Relaxed structures from a DFT study of an O vacancy holding one H in amorphous In-Zn oxide (In:Zn = 2:1)

They can include metastable forms and reference structures, such as a clean host or a free molecule. Learned potentials proposed many of the starting structures, and made any amorphous part.

A periodic cell (HIn48O95Zn24, charge +1), relaxed in r2SCAN:
168
Lattice="13.0295 0 0 0 13.0295 0 0 0 13.0295" pbc="T T T"
In 8.957 6.333 0.133
O 0.412 11.818 0.095
O 9.377 2.666 0.243
O 0.131 2.28 0.272
O 10.923 5.373 0.288
O 6.776 6.323 0.538
In 7.573 1.679 0.647
O 0.414 6.705 0.596
In 2.142 2.244 0.739
Zn 1.761 5.285 0.783
O 10.077 8.061 0.809
O 4.259 1.966 0.999
O 3.237 6.623 1
In 12.352 10.33 1.019
O 5.308 10.314 1.145
Zn 2.083 11.903 1.093
Zn 4.825 0.078 1.336
In 12.395 0.517 1.259
In 6.457 8.412 1.326
O 7.992 10.093 1.443
In 1.758 8.265 1.453
O 6.857 12.813 1.524
In 10.665 3.683 1.593
In 6.911 4.545 1.617
In 11.692 6.774 1.742
O 1.514 0.587 1.944
O 2.335 3.949 2.015
O 8.892 5.075 2.095
O 12.75 8.724 2.235
O 11.518 11.811 2.16
O 2.245 10.298 2.273
O 11.254 1.867 2.424
O 6.693 2.549 2.389
Zn 9.342 8.935 2.505
Zn 4.621 2.93 2.626
O 11.861 4.924 2.849
O 5.305 4.828 2.917
In 3.892 6.454 2.941
O 7.791 7.798 3.004
In 4.367 10.395 3.027
O 4.226 12.503 3.039
O 5.061 8.205 3.052
In 7.827 11.521 3.135
O 2.064 7.416 3.443
O 10.533 7.521 3.405
Zn 2.653 0.471 3.562
O 8.55 0.307 3.864
Zn 2.26 3.835 3.929
In 9.012 6.129 3.939
O 3.377 2.265 3.984
O 9.537 10.37 3.952
Zn 11.28 11.388 4.016
Zn 1.618 10.783 4.141
In 10.365 1.537 4.243
In 7.273 1.871 4.268
In 12.155 8.469 4.322
O 6.274 10.554 4.282
O 8.913 3.091 4.484
In 6.499 8.293 4.649
O 3.574 5.435 4.782
In 12.158 4.667 4.875
O 12.91 10.319 4.865
O 3.439 10.362 4.923
O 1.55 12.627 4.878
In 5.571 4.895 5.119
O 7.197 6.182 5.102
O 11.333 12.96 5.104
In 1.826 6.522 5.339
O 12.792 6.748 5.296
O 5.849 2.856 5.394
O 1.222 4.398 5.439
O 11.447 2.854 5.565
O 10.251 5.549 5.592
Zn 0.04 0.549 5.662
Zn 4.167 1.856 5.668
Zn 5.317 11.63 5.67
Zn 9.393 9.52 5.751
O 11.114 8.852 6.152
O 4.232 0.053 6.299
O 7.827 8.563 6.263
In 9.58 3.623 6.441
O 5.16 8.041 6.543
Zn 2.458 12.291 6.583
In 3.493 9.325 6.698
O 1.008 1.731 6.807
H 8.672 11.334 6.848
In 7.452 0.089 6.99
O 9.372 1.057 7.119
In 11.305 6.909 7.074
O 2.425 7.469 7.109
Zn 10.72 12.692 7.058
O 7.736 4.212 7.177
O 5.447 5.402 7.23
In 12.768 10.128 7.173
O 9.51 10.999 7.221
In 7.574 6.286 7.306
O 1.868 10.47 7.308
O 3.833 2.728 7.449
In 1.89 3.565 7.355
Zn 6.478 9.274 7.446
O 12.559 12.237 7.419
O 5.052 10.669 7.516
In 5.916 3.426 7.832
O 12.759 5.423 7.796
O 6.266 1.414 7.996
O 9.452 6.782 8.044
O 12.673 8.226 8.143
Zn 4.237 0.851 8.196
In 4.15 6.661 8.18
O 10.194 3.725 8.393
Zn 1.044 6.726 8.537
In 0.582 0.767 8.618
O 2.495 12.889 8.589
O 2.659 5.219 8.7
Zn 9.96 1.81 8.796
In 12.126 3.838 8.961
O 7.493 12.334 9.107
O 7.097 9.589 9.213
Zn 2.014 10.917 9.221
O 11.857 1.657 9.349
O 1.119 3.059 9.326
In 8.97 10.774 9.417
In 5.531 11.31 9.525
O 6.928 6.529 9.562
O 0.199 10.47 9.722
O 4.187 7.906 9.847
O 6.05 3.219 9.944
O 10.554 12.126 9.903
O 4.905 0.3 10.033
O 10.061 9.082 9.979
In 6.858 1.252 10.081
In 9.244 6.955 10.059
In 12.262 8.63 10.209
O 8.937 1.911 10.423
O 0.923 7.223 10.45
O 3.468 10.96 10.43
In 2.61 4.101 10.52
In 6.286 8.323 10.683
O 0.873 0.312 10.755
O 11.205 6.912 10.879
Zn 2.565 8.038 10.95
In 3.027 0.105 11
O 11.638 3.854 11.05
In 6.65 4.86 10.993
In 12.381 11.783 11.139
In 9.507 0.119 11.423
In 12.608 1.969 11.362
O 8.703 5.175 11.354
O 5.953 10.537 11.444
Zn 9.686 3.479 11.455
O 4.483 4.907 11.548
O 3.065 2.256 11.619
O 8.205 7.91 11.741
In 12.57 5.699 11.835
O 8.828 11.133 11.827
O 7.39 0.409 12.008
O 1.341 4.633 12.034
In 9.736 9.308 12.149
O 11.762 9.866 12.109
O 11.369 0.392 12.289
Zn 4.752 2.967 12.347
In 4.073 10.203 12.417
O 5.251 8.198 12.504
O 2.352 9.039 12.586
Zn 4.581 6.435 12.675
O 6.578 3.451 12.796
O 3.595 12.315 12.927
In 7.069 11.402 12.974

A periodic cell (HIn48O95Zn24, charge +1), relaxed in HSE06:
168
Lattice="13.0295 0 0 0 13.0295 0 0 0 13.0295" pbc="T T T"
In 8.94 6.348 0.131
O 0.401 11.833 0.091
O 0.157 2.259 0.233
O 9.351 2.695 0.272
O 10.893 5.382 0.292
In 7.558 1.696 0.632
O 6.807 6.359 0.586
O 0.391 6.703 0.593
In 2.142 2.232 0.744
Zn 1.749 5.285 0.779
O 10.046 8.068 0.805
O 4.25 1.974 0.988
O 3.238 6.609 1.001
In 12.373 10.344 1.027
Zn 2.078 11.913 1.095
In 12.387 0.535 1.247
O 5.261 10.29 1.184
Zn 4.811 0.071 1.318
In 1.752 8.253 1.444
In 6.43 8.427 1.362
O 7.941 10.105 1.477
O 6.845 12.82 1.512
In 10.62 3.71 1.625
In 6.908 4.56 1.617
In 11.673 6.785 1.727
O 1.491 0.598 1.943
O 2.308 3.934 2.008
O 8.873 5.082 2.13
O 12.735 8.724 2.225
O 2.198 10.284 2.239
O 11.539 11.825 2.152
O 11.238 1.883 2.407
O 6.698 2.56 2.368
Zn 9.318 8.949 2.503
Zn 4.615 2.931 2.62
O 11.845 4.942 2.843
O 5.307 4.825 2.914
In 3.895 6.45 2.935
O 7.781 7.82 3.046
O 4.16 12.484 2.989
O 5.065 8.183 3.082
In 4.339 10.405 3.069
In 7.791 11.528 3.152
O 2.046 7.355 3.406
O 10.524 7.526 3.384
Zn 2.627 0.474 3.562
O 8.524 0.309 3.877
Zn 2.264 3.831 3.931
In 8.994 6.168 3.945
O 9.511 10.391 3.947
O 3.379 2.261 3.988
Zn 11.251 11.404 3.999
Zn 1.572 10.743 4.115
In 10.385 1.547 4.238
In 7.295 1.9 4.231
In 12.136 8.45 4.312
O 6.245 10.565 4.298
O 8.936 3.071 4.492
In 6.483 8.296 4.674
O 3.587 5.44 4.775
In 12.161 4.698 4.861
O 3.315 10.192 4.864
O 12.863 10.303 4.857
O 1.558 12.59 4.879
In 5.569 4.892 5.122
O 7.188 6.18 5.124
O 11.331 12.974 5.099
In 1.835 6.524 5.322
O 12.804 6.753 5.288
O 5.873 2.854 5.357
O 1.229 4.409 5.449
O 11.446 2.896 5.533
O 10.245 5.574 5.577
Zn 0.062 0.504 5.67
Zn 4.212 1.826 5.65
Zn 9.381 9.522 5.742
Zn 5.572 11.695 5.821
O 11.09 8.822 6.122
O 4.263 0.021 6.279
O 7.807 8.584 6.264
In 9.601 3.654 6.425
O 5.158 8.033 6.577
Zn 2.507 12.243 6.559
In 3.509 9.323 6.687
O 0.988 1.734 6.811
H 8.653 11.283 6.877
In 7.516 0.09 7.048
Zn 10.722 12.664 7.047
In 11.286 6.924 7.078
O 2.432 7.456 7.09
In 12.789 10.123 7.126
O 9.395 1.038 7.15
O 7.748 4.194 7.171
O 5.452 5.381 7.236
O 9.501 10.984 7.244
In 1.922 3.537 7.341
In 7.571 6.253 7.322
O 1.883 10.45 7.315
O 3.86 2.711 7.421
O 12.563 12.211 7.413
Zn 6.477 9.252 7.487
O 5.056 10.658 7.543
In 5.933 3.412 7.833
O 12.711 5.471 7.827
O 6.296 1.413 8.006
O 9.437 6.776 8.052
O 12.646 8.274 8.123
Zn 4.253 0.833 8.176
In 4.144 6.646 8.17
O 10.229 3.722 8.36
Zn 1.032 6.753 8.506
In 0.59 0.759 8.607
O 2.498 12.891 8.573
O 2.68 5.192 8.683
Zn 9.978 1.833 8.809
In 12.142 3.847 8.957
Zn 2.016 10.934 9.22
O 7.51 12.33 9.158
O 11.88 1.659 9.344
O 1.122 3.081 9.296
O 7.093 9.598 9.251
In 8.978 10.768 9.436
O 6.936 6.518 9.563
In 5.538 11.306 9.557
O 4.21 7.878 9.839
O 0.224 10.475 9.777
O 6.084 3.215 9.936
O 10.559 12.103 9.933
O 4.91 0.297 10.024
O 10.072 9.086 9.983
In 6.865 1.248 10.09
In 9.263 6.951 10.062
In 12.276 8.646 10.199
O 8.949 1.902 10.434
O 0.934 7.269 10.403
O 3.482 10.962 10.432
In 2.592 4.109 10.51
O 0.883 0.312 10.737
In 6.296 8.304 10.687
O 11.224 6.926 10.873
Zn 2.572 8.061 10.925
In 3.034 0.11 10.99
O 11.644 3.849 11.042
In 6.654 4.855 10.977
In 12.389 11.782 11.157
In 12.601 1.954 11.346
In 9.508 0.106 11.419
O 8.694 5.181 11.359
Zn 9.684 3.481 11.479
O 4.497 4.921 11.531
O 5.952 10.56 11.481
O 3.058 2.273 11.603
O 8.228 7.905 11.713
In 12.546 5.696 11.842
O 8.843 11.129 11.869
O 7.408 0.419 12.014
O 1.337 4.686 12.003
In 9.754 9.302 12.136
O 11.763 9.869 12.133
O 11.362 0.404 12.281
Zn 4.735 3 12.348
In 4.079 10.21 12.433
O 5.283 8.198 12.502
O 2.391 9.016 12.591
Zn 4.566 6.452 12.665
O 6.569 3.477 12.802
O 3.578 12.32 12.907
In 7.083 11.404 12.988

A periodic cell (HIn48O95Zn24, charge +1), relaxed in r2SCAN:
168
Lattice="13.0295 0 0 0 13.0295 0 0 0 13.0295" pbc="T T T"
In 9.012 6.354 0.099
O 0.409 11.82 0.105
O 0.169 2.3 0.276
O 9.425 2.722 0.323
O 10.937 5.428 0.309
O 6.954 6.303 0.636
O 0.402 6.779 0.575
In 7.672 1.64 0.777
In 2.176 2.273 0.807
Zn 1.704 5.311 0.791
O 10.111 8.104 0.819
O 3.222 6.623 0.932
In 12.324 10.349 1.021
O 4.291 1.979 1.083
O 5.321 10.267 1.127
Zn 2.088 11.915 1.07
In 12.421 0.545 1.247
Zn 4.787 0.065 1.333
In 6.488 8.377 1.307
In 1.777 8.279 1.431
O 7.988 10.089 1.387
O 6.767 12.788 1.505
In 10.76 3.744 1.603
In 7.033 4.487 1.689
In 11.715 6.856 1.772
O 1.531 0.584 1.955
O 2.273 4 2.024
O 11.528 11.858 2.143
O 2.254 10.295 2.249
O 8.985 4.988 2.301
O 12.79 8.809 2.29
O 11.397 1.96 2.477
Zn 9.355 9.007 2.49
O 6.87 2.469 2.591
Zn 4.838 2.79 2.757
O 11.996 4.995 2.808
O 5.348 4.769 2.886
In 3.917 6.37 2.854
O 7.802 7.887 3.017
O 5.055 8.156 3.036
In 4.36 10.339 2.953
O 4.207 12.461 3.048
In 7.667 11.511 3.052
O 8.883 0.188 3.431
O 2.105 7.364 3.367
O 10.582 7.647 3.426
Zn 2.642 0.449 3.598
Zn 10.492 11.882 3.723
Zn 2.308 3.823 3.922
In 8.985 6.324 3.934
O 3.397 2.238 3.973
O 9.329 10.366 3.975
Zn 1.665 10.758 4.098
In 10.451 1.644 4.247
O 6.229 10.532 4.24
In 12.206 8.605 4.374
In 7.181 1.37 4.473
In 6.471 8.348 4.649
O 3.576 5.43 4.733
In 12.183 4.754 4.839
O 3.56 10.46 4.903
O 1.504 12.531 4.866
In 5.577 4.908 5.101
O 7.143 6.256 5.072
O 11.267 12.958 5.145
In 1.776 6.487 5.241
O 8.811 2.372 5.268
O 12.741 6.773 5.291
O 0.785 9.539 5.3
O 5.871 2.902 5.436
O 1.236 4.377 5.438
O 10.227 5.664 5.516
Zn 5.13 11.707 5.462
O 11.399 3.022 5.56
Zn 0.013 0.434 5.688
Zn 4.186 1.932 5.688
Zn 9.306 9.728 5.884
O 11.137 9.111 6.136
O 4.15 0.119 6.267
O 7.787 8.538 6.302
In 3.114 9.156 6.374
H 9.219 1.433 6.508
In 9.603 3.897 6.5
Zn 2.435 12.351 6.632
O 5.014 8.283 6.661
O 1.049 1.658 6.773
In 11.308 7.029 7.028
O 2.353 7.342 7.066
Zn 10.717 12.381 7.068
O 7.761 4.385 7.221
O 5.437 5.462 7.214
O 9.139 11.187 7.206
In 7.487 12.7 7.203
O 9.389 0.846 7.306
In 1.936 3.53 7.337
In 7.512 6.441 7.308
In 12.968 10.091 7.254
Zn 6.449 9.441 7.398
O 5.826 11.285 7.383
O 12.622 12.188 7.39
O 3.886 2.732 7.503
O 2.079 10.55 7.457
In 6.018 3.385 7.726
O 12.688 5.443 7.782
O 6.4 1.32 7.942
O 9.483 6.789 8
Zn 4.356 0.835 8.183
In 4.13 6.698 8.174
O 12.686 8.212 8.158
O 10.217 3.708 8.425
Zn 1.021 6.646 8.544
In 0.631 0.779 8.636
O 2.646 5.221 8.713
O 2.571 12.96 8.692
Zn 10.027 1.83 8.842
In 12.159 3.856 8.975
O 7.075 9.593 9.211
O 11.906 1.666 9.349
O 1.152 3.045 9.301
In 9.032 10.732 9.345
Zn 2.118 10.936 9.337
O 7.638 12.378 9.383
O 6.978 6.546 9.567
In 5.672 11.371 9.604
O 0.287 10.451 9.727
O 6.153 3.242 9.85
O 4.183 7.825 9.922
O 10.1 9.061 9.936
O 10.644 12.088 9.855
In 9.265 6.92 10.022
O 4.993 0.354 10.074
In 6.929 1.309 10.111
In 12.281 8.628 10.218
O 3.634 10.973 10.42
O 9.005 1.927 10.457
In 2.646 4.081 10.52
O 0.904 7.207 10.45
In 6.319 8.309 10.679
O 0.902 0.317 10.779
O 11.191 6.935 10.919
In 3.088 0.171 10.989
In 6.692 4.837 10.98
Zn 2.544 8.012 10.957
O 11.671 3.865 11.065
In 12.425 11.783 11.133
O 8.735 5.157 11.341
In 9.537 0.074 11.356
In 12.63 1.97 11.374
Zn 9.718 3.468 11.516
O 4.544 4.856 11.539
O 6.026 10.496 11.485
O 3.108 2.281 11.675
O 8.254 7.899 11.713
In 12.586 5.726 11.829
O 8.907 11.12 11.823
O 1.368 4.676 12.013
O 7.492 0.444 12.077
In 9.776 9.29 12.113
O 11.803 9.861 12.092
O 11.384 0.404 12.272
In 4.121 10.194 12.402
Zn 4.793 2.981 12.459
O 5.309 8.131 12.508
Zn 4.486 6.441 12.555
O 2.38 9.062 12.562
O 6.635 3.411 12.87
In 7.143 11.429 12.938
O 3.599 12.312 12.908

A periodic cell (HIn48O95Zn24, charge +1), relaxed in HSE06:
168
Lattice="13.0295 0 0 0 13.0295 0 0 0 13.0295" pbc="T T T"
In 9.038 6.409 0.008
O 0.411 11.817 0.106
O 0.214 2.265 0.245
O 9.386 2.753 0.341
O 10.884 5.436 0.329
O 0.383 6.771 0.569
O 7.09 6.321 0.716
In 7.645 1.649 0.772
In 2.186 2.25 0.827
Zn 1.687 5.295 0.786
O 10.114 8.138 0.797
O 3.214 6.604 0.937
In 12.333 10.351 1.016
O 4.286 1.974 1.075
O 5.283 10.225 1.131
Zn 2.085 11.905 1.088
In 12.426 0.553 1.24
Zn 4.778 0.052 1.334
In 6.499 8.369 1.318
In 1.771 8.262 1.44
O 7.943 10.083 1.41
O 6.757 12.776 1.491
In 10.7 3.764 1.647
In 7.08 4.484 1.712
In 11.701 6.862 1.754
O 1.526 0.579 1.967
O 2.253 3.979 2.018
O 11.548 11.862 2.122
O 12.785 8.807 2.273
O 2.256 10.271 2.258
O 11.38 1.967 2.447
O 8.977 4.836 2.503
Zn 9.351 9.008 2.481
O 6.862 2.443 2.594
Zn 4.852 2.797 2.745
O 11.997 5.01 2.789
In 3.936 6.37 2.844
O 5.372 4.778 2.876
O 7.83 7.875 3.035
In 4.355 10.317 2.958
O 4.178 12.425 3.032
O 5.085 8.135 3.053
In 7.66 11.521 3.056
O 8.893 0.184 3.391
O 2.122 7.347 3.359
O 10.585 7.63 3.404
Zn 2.648 0.451 3.606
Zn 10.483 11.897 3.68
Zn 2.326 3.82 3.923
O 3.417 2.237 3.975
In 8.993 6.318 3.955
O 9.326 10.376 3.962
Zn 1.685 10.737 4.117
In 10.452 1.647 4.221
O 6.229 10.523 4.226
In 12.191 8.578 4.363
In 7.196 1.352 4.482
In 6.522 8.36 4.623
O 3.591 5.433 4.712
In 12.191 4.777 4.812
O 3.576 10.396 4.919
O 1.524 12.521 4.876
In 5.581 4.918 5.1
O 7.133 6.273 5.086
O 11.272 12.97 5.114
In 1.794 6.487 5.233
O 8.831 2.326 5.289
O 12.762 6.768 5.287
O 0.715 9.567 5.275
O 5.894 2.927 5.436
O 1.25 4.386 5.448
O 11.391 3.055 5.486
O 10.24 5.679 5.532
Zn 5.137 11.696 5.466
Zn 0.023 0.41 5.681
Zn 4.234 1.92 5.679
Zn 9.299 9.73 5.875
O 11.111 9.069 6.114
O 4.154 0.11 6.267
O 7.761 8.552 6.301
In 3.163 9.158 6.449
H 9.221 1.42 6.511
In 9.611 3.89 6.466
Zn 2.441 12.351 6.641
O 1.017 1.661 6.787
O 4.997 8.271 6.82
In 11.297 7.033 7.028
Zn 10.702 12.385 7.005
O 2.358 7.336 7.051
O 7.778 4.39 7.2
O 5.437 5.449 7.221
In 12.961 10.088 7.215
O 9.133 11.186 7.207
In 7.477 12.707 7.196
O 9.384 0.834 7.309
In 1.951 3.508 7.33
In 7.499 6.431 7.306
Zn 6.458 9.448 7.431
O 5.831 11.292 7.402
O 12.602 12.167 7.383
O 3.894 2.73 7.487
O 2.064 10.538 7.453
In 6.044 3.38 7.71
O 12.642 5.477 7.825
O 6.406 1.323 7.949
O 9.461 6.814 7.992
O 12.661 8.246 8.148
Zn 4.36 0.839 8.18
In 4.13 6.677 8.201
O 10.248 3.67 8.367
Zn 1.009 6.66 8.528
In 0.621 0.778 8.636
O 2.645 5.212 8.713
O 2.557 12.965 8.687
Zn 10.035 1.816 8.846
In 12.157 3.857 8.976
O 7.076 9.612 9.248
O 1.145 3.062 9.277
In 9.041 10.759 9.331
Zn 2.105 10.964 9.333
O 11.918 1.667 9.367
O 7.634 12.378 9.384
O 6.962 6.555 9.561
In 5.679 11.379 9.623
O 6.196 3.24 9.83
O 0.293 10.462 9.767
O 10.104 9.094 9.923
O 10.634 12.087 9.906
In 9.264 6.951 9.996
O 4.168 7.771 9.972
O 4.991 0.355 10.073
In 6.938 1.304 10.105
In 12.27 8.653 10.204
O 0.869 7.233 10.43
O 3.637 10.974 10.414
O 9.015 1.915 10.463
In 2.624 4.079 10.514
In 6.313 8.307 10.678
O 0.907 0.32 10.769
O 11.165 6.971 10.95
In 3.09 0.182 10.991
In 6.688 4.839 10.951
Zn 2.503 8.023 10.956
O 11.673 3.875 11.063
In 12.43 11.791 11.148
O 8.723 5.17 11.297
In 9.537 0.078 11.386
In 12.623 1.968 11.372
Zn 9.703 3.474 11.528
O 4.552 4.86 11.514
O 6.012 10.505 11.507
O 3.107 2.294 11.661
O 8.275 7.925 11.666
In 12.566 5.746 11.82
O 8.915 11.14 11.883
O 1.358 4.727 11.981
O 7.492 0.456 12.08
In 9.79 9.315 12.087
O 11.803 9.877 12.096
O 11.387 0.419 12.279
In 4.114 10.206 12.403
Zn 4.783 3.009 12.467
Zn 4.428 6.458 12.512
O 5.371 8.084 12.518
O 2.414 9.037 12.585
O 6.625 3.442 12.893
In 7.142 11.422 12.948
O 3.582 12.309 12.899
